Relaxed structures from a DFT study of interstitial O at the asymmetric 70° grain boundary (10 -6 -4 1)/(8 -6 -2 -9) in hcp Ru

They can include metastable forms and reference structures, such as a clean host or a free molecule. Learned potentials proposed many of the starting structures, and made any amorphous part.

The boundary with its guests taken out again (Ru236), relaxed in r2SCAN:
236
Lattice="9.7382 0 -0.0028 4.1066 10.3436 -0.0027 1.8972 -5.0313 32.1947" pbc="T T T"
Ru 10.279 10.178 0.026
Ru 6.545 8.134 0.322
Ru 3.91 8.487 0.291
Ru 9.914 6.444 0.541
Ru 2.799 6.115 0.569
Ru 8.797 4.07 0.798
Ru 6.177 4.414 0.778
Ru 2.448 2.376 1.019
Ru 5.062 2.043 1.079
Ru 1.318 0.011 1.344
Ru 8.415 0.346 1.312
Ru 8.787 8.667 1.613
Ru 11.403 8.318 1.674
Ru 7.656 6.282 1.924
Ru 5.03 6.625 1.888
Ru 3.935 4.249 2.137
Ru 11.056 4.585 2.091
Ru 9.94 2.193 2.388
Ru 7.307 2.55 2.403
Ru 6.166 0.194 2.702
Ru 3.552 0.505 2.662
Ru 3.913 8.855 2.924
Ru 6.505 8.492 2.984
Ru 9.933 6.801 3.242
Ru 12.533 6.493 3.278
Ru 8.822 4.405 3.434
Ru 6.181 4.758 3.484
Ru 5.058 2.386 3.74
Ru 2.45 2.7 3.715
Ru 8.393 0.7 3.943
Ru 1.335 0.346 4.005
Ru 8.846 9 4.229
Ru 11.42 8.707 4.413
Ru 7.619 6.651 4.538
Ru 5.02 7.043 4.637
Ru 3.936 4.626 4.747
Ru 11.019 4.889 4.752
Ru 9.965 2.523 4.974
Ru 7.294 2.91 5.072
Ru 3.576 0.811 5.368
Ru 6.172 0.504 5.488
Ru 8.768 4.871 5.96
Ru 12.258 6.794 5.998
Ru 9.736 7.273 5.991
Ru 6.96 8.703 5.991
Ru 6.142 5.236 6.224
Ru 5.003 2.846 6.252
Ru 8.635 0.2 6.422
Ru 2.347 2.885 6.488
Ru 1.368 0.337 6.591
Ru 4.394 8.42 6.68
Ru 3.671 4.979 7.168
Ru 9.494 2.483 7.341
Ru 10.787 4.954 7.439
Ru 11.328 8.774 7.373
Ru 6.969 1.915 7.662
Ru 7.722 6.888 7.796
Ru 4.754 -1.058 7.998
Ru 7.952 4.327 8.141
Ru 4.216 1.546 8.152
Ru 5.143 6.586 8.465
Ru 6.21 8.961 8.529
Ru 5.488 3.934 8.578
Ru 1.654 1.343 8.785
Ru 12.17 6.318 9.001
Ru 2.762 3.619 9.064
Ru 8.802 0.898 9.23
Ru 13.317 8.623 9.243
Ru 9.538 5.894 9.521
Ru 6.158 0.5 9.701
Ru 9.95 3.284 9.669
Ru 10.675 8.298 9.792
Ru 6.909 5.533 10.094
Ru 7.299 2.828 10.155
Ru 3.554 0.111 10.269
Ru 8.046 7.899 10.268
Ru 4.675 2.488 10.643
Ru 4.304 5.164 10.572
Ru 10.684 -0.209 10.81
Ru 5.431 7.548 10.878
Ru 11.445 4.811 11.145
Ru 11.817 2.15 11.231
Ru 8.049 -0.586 11.372
Ru 12.552 7.177 11.43
Ru 9.183 1.774 11.718
Ru 8.804 4.425 11.673
Ru 5.419 -0.949 11.902
Ru 9.923 6.801 11.956
Ru 6.544 1.405 12.234
Ru 6.179 4.042 12.206
Ru 2.82 -1.31 12.434
Ru 7.306 6.433 12.5
Ru 3.568 3.678 12.734
Ru 3.939 1.052 12.777
Ru 9.932 -1.67 12.994
Ru 4.683 6.062 13.026
Ru 11.051 0.687 13.311
Ru 10.671 3.311 13.272
Ru 7.312 -2.04 13.528
Ru 11.798 5.687 13.576
Ru 8.431 0.313 13.846
Ru 8.048 2.932 13.796
Ru 9.176 5.322 14.111
Ru 8.8 7.933 14.063
Ru 5.433 2.569 14.338
Ru 5.809 -0.05 14.379
Ru 6.553 4.952 14.645
Ru 6.175 7.567 14.599
Ru 3.187 -0.421 14.912
Ru 2.813 2.203 14.872
Ru 13.295 7.192 15.134
Ru 3.934 4.579 15.182
Ru 9.926 1.834 15.409
Ru 10.304 -0.778 15.455
Ru 11.048 4.211 15.716
Ru 10.67 6.827 15.672
Ru 7.306 1.467 15.949
Ru 7.683 -1.151 15.991
Ru 8.426 3.84 16.246
Ru 8.049 6.459 16.203
Ru 5.063 -1.519 16.522
Ru 4.684 1.096 16.478
Ru 5.429 6.086 16.74
Ru 5.807 3.474 16.786
Ru 11.799 0.729 17.013
Ru 2.438 -1.884 17.061
Ru 12.92 3.105 17.322
Ru 12.546 5.728 17.283
Ru 9.179 0.356 17.55
Ru 9.558 -2.259 17.596
Ru 9.924 5.358 17.816
Ru 10.3 2.738 17.856
Ru 6.933 -2.625 18.131
Ru 6.557 -0.014 18.083
Ru 7.302 4.995 18.349
Ru 7.684 2.376 18.398
Ru 3.935 -0.38 18.618
Ru 8.421 7.347 18.667
Ru 5.062 1.997 18.923
Ru 4.682 4.621 18.883
Ru 11.05 -0.755 19.169
Ru 5.801 6.977 19.201
Ru 11.794 4.256 19.417
Ru 12.164 1.63 19.46
Ru 8.427 -1.126 19.695
Ru 12.913 6.618 19.761
Ru 9.554 1.266 19.988
Ru 9.189 3.902 19.961
Ru 5.81 -1.493 20.239
Ru 10.314 6.257 20.292
Ru 6.929 0.882 20.522
Ru 6.55 3.533 20.477
Ru 3.181 -1.869 20.765
Ru 7.684 5.894 20.823
Ru 4.288 0.497 21.049
Ru 3.916 3.158 20.963
Ru 10.302 -2.24 21.317
Ru 5.048 5.517 21.385
Ru 11.429 0.143 21.622
Ru 11.058 2.82 21.552
Ru 7.687 -2.591 21.927
Ru 12.179 5.196 21.925
Ru 8.434 2.479 22.039
Ru 8.824 -0.226 22.1
Ru 5.058 -2.99 22.402
Ru 5.783 2.024 22.525
Ru 9.575 4.808 22.494
Ru 6.195 -0.586 22.673
Ru 2.416 -3.315 22.951
Ru 6.931 4.409 22.965
Ru 12.971 1.689 23.13
Ru 3.563 -1.01 23.194
Ru 14.079 3.964 23.409
Ru 10.245 1.373 23.617
Ru 9.523 -3.654 23.666
Ru 10.59 -1.278 23.73
Ru 11.517 3.762 24.042
Ru 7.781 0.981 24.054
Ru 10.979 6.366 24.196
Ru 8.011 -1.58 24.398
Ru 8.764 3.393 24.533
Ru 4.405 -3.466 24.822
Ru 4.946 0.354 24.756
Ru 6.239 2.825 24.854
Ru 12.062 0.329 25.026
Ru 11.339 -3.112 25.515
Ru 14.364 4.971 25.603
Ru 13.386 2.423 25.706
Ru 7.097 5.108 25.772
Ru 10.73 2.462 25.942
Ru 9.591 0.072 25.97
Ru 8.773 -3.395 26.204
Ru 5.997 -1.965 26.204
Ru 3.475 -1.487 26.197
Ru 6.965 0.437 26.234
Ru 9.561 4.804 26.707
Ru 12.157 4.496 26.827
Ru 8.439 2.397 27.123
Ru 5.768 2.785 27.22
Ru 4.714 0.418 27.443
Ru 11.797 0.681 27.447
Ru 10.712 -1.736 27.557
Ru 8.114 -1.343 27.656
Ru 4.313 -3.399 27.782
Ru 6.887 -3.692 27.966
Ru 14.397 4.962 28.189
Ru 7.34 4.608 28.251
Ru 13.283 2.607 28.48
Ru 10.675 2.922 28.455
Ru 9.552 0.55 28.711
Ru 6.911 0.902 28.761
Ru 3.2 -1.185 28.917
Ru 5.8 -1.493 28.952
Ru 9.228 -3.184 29.21
Ru 11.82 -3.547 29.27
Ru 12.18 4.802 29.532
Ru 9.567 5.113 29.493
Ru 8.426 2.758 29.791
Ru 5.793 3.115 29.806
Ru 4.677 0.723 30.104
Ru 11.798 1.058 30.058
Ru 10.703 -1.317 30.307
Ru 8.077 -0.974 30.271
Ru 4.33 -3.011 30.52
Ru 6.946 -3.359 30.581
Ru 7.317 4.962 30.882
Ru 14.415 5.297 30.851
Ru 10.671 3.265 31.115
Ru 13.284 2.931 31.176
Ru 9.556 0.893 31.416
Ru 6.936 1.238 31.397
Ru 12.934 -0.807 31.625
Ru 5.819 -1.136 31.653
Ru 11.823 -3.179 31.904
Ru 9.188 -2.826 31.873
Ru 5.454 -4.87 32.168
